Relaxed structures from a DFT study of rutile TiO2; (101) film strained 50% of the way to the lattice of MoO2

They can include metastable forms, forms that only their symmetry keeps from distorting, and reference structures, such as a clean host or a free molecule. Many lattices were held, and may come from another functional. Learned potentials proposed many of the starting structures, and made any amorphous part.

A crystal, started in the rutile structure (TiO2), relaxed in PBEsol while clamped as a (101) film:
{"group": "Pc", "cell": {"a": 2.93, "b": 4.719, "c": 5.392, "beta": 121.46}, "sites": [["O", "2a", 0.2738, 0.4414, 0.29], ["O", "2a", 0.6672, 0.0601, 0.6891], ["Ti", "2a", 0.0093, 0.2518, 0.499]]}

A crystal, started in the rutile structure (16 O and 8 Ti atoms), relaxed in PBEsol while clamped as a (101) film:
24
Lattice="4.6107 4.7195 0.0679 4.6107 -4.7192 0.0679 -4.3933 -0.0005 -5.9161" pbc="T T T"
O -0.699 0.905 -4.465
Ti 2.577 -2.463 -4.402
O 1.126 -0.889 -4.419
O 3.908 0.898 -4.403
Ti 2.46 2.475 -4.407
O 1.128 3.831 -4.42
O 1.55 -3.252 -2.968
Ti 0.189 -0.11 -2.978
O 1.547 1.473 -2.974
O 3.379 -1.457 -2.926
Ti 4.738 0.126 -2.907
O 3.381 3.265 -2.923
O 3.8 -3.813 -1.472
Ti 2.528 -2.324 -1.484
O 1.019 -0.892 -1.488
O 3.801 0.907 -1.47
Ti 2.292 2.337 -1.485
O 5.628 -0.89 -1.428
O 3.268 -1.457 0.008
Ti 4.77 0.067 0.013
O 1.44 1.474 -0.044
O 6.054 1.467 0.026
O 3.267 3.262 0.002
Ti 4.553 4.664 0.009

A crystal, started in the rutile structure (16 O and 8 Ti atoms), relaxed in r2SCAN+rVV10 while clamped as a (101) film:
24
Lattice="4.6003 4.716 0.069 4.6003 -4.7159 0.069 -4.369 -0.0002 -5.9382" pbc="T T T"
O -0.69 0.904 -4.482
Ti 2.571 -2.448 -4.418
O 1.139 -0.887 -4.432
O 3.906 0.897 -4.416
Ti 2.477 2.461 -4.423
O 1.14 3.829 -4.436
O 1.551 -3.249 -2.981
Ti 0.196 -0.091 -2.989
O 1.547 1.473 -2.982
O 3.383 -1.457 -2.932
Ti 4.735 0.106 -2.917
O 3.383 3.262 -2.933
O 3.791 -3.812 -1.476
Ti 2.508 -2.324 -1.489
O 1.024 -0.891 -1.495
O 3.793 0.905 -1.478
Ti 2.309 2.338 -1.49
O 5.623 -0.888 -1.429
O 3.265 -1.456 0.007
Ti 4.745 0.058 0.014
O 1.434 1.473 -0.046
O 6.036 1.467 0.027
O 3.264 3.259 0.003
Ti 4.557 4.67 0.01

A crystal, started in the rutile structure (16 O and 8 Ti atoms), relaxed in LDA while clamped as a (101) film:
24
Lattice="4.5634 4.6829 0.063 4.5634 -4.6828 0.063 -4.3245 -0.0001 -5.8659" pbc="T T T"
Ti 2.543 -2.399 -4.373
O 1.141 -0.886 -4.382
O -0.68 0.898 -4.431
O 3.878 0.897 -4.374
Ti 2.477 2.412 -4.376
O 1.14 3.802 -4.381
Ti 0.19 -0.063 -2.956
O 1.538 1.457 -2.956
O 1.539 -3.225 -2.948
O 3.363 -1.442 -2.903
Ti 4.711 0.077 -2.891
O 3.364 3.238 -2.896
O 3.763 -3.784 -1.47
Ti 2.463 -2.316 -1.474
O 1.024 -0.884 -1.474
O 3.759 0.898 -1.465
Ti 2.321 2.33 -1.475
O 5.582 -0.884 -1.42
Ti -0.013 -0.03 -0.057
O 3.245 -1.442 0.007
Ti 4.676 0.042 0.009
O 1.417 1.458 -0.049
O 5.986 1.457 0.014
O 3.241 3.237 0.001
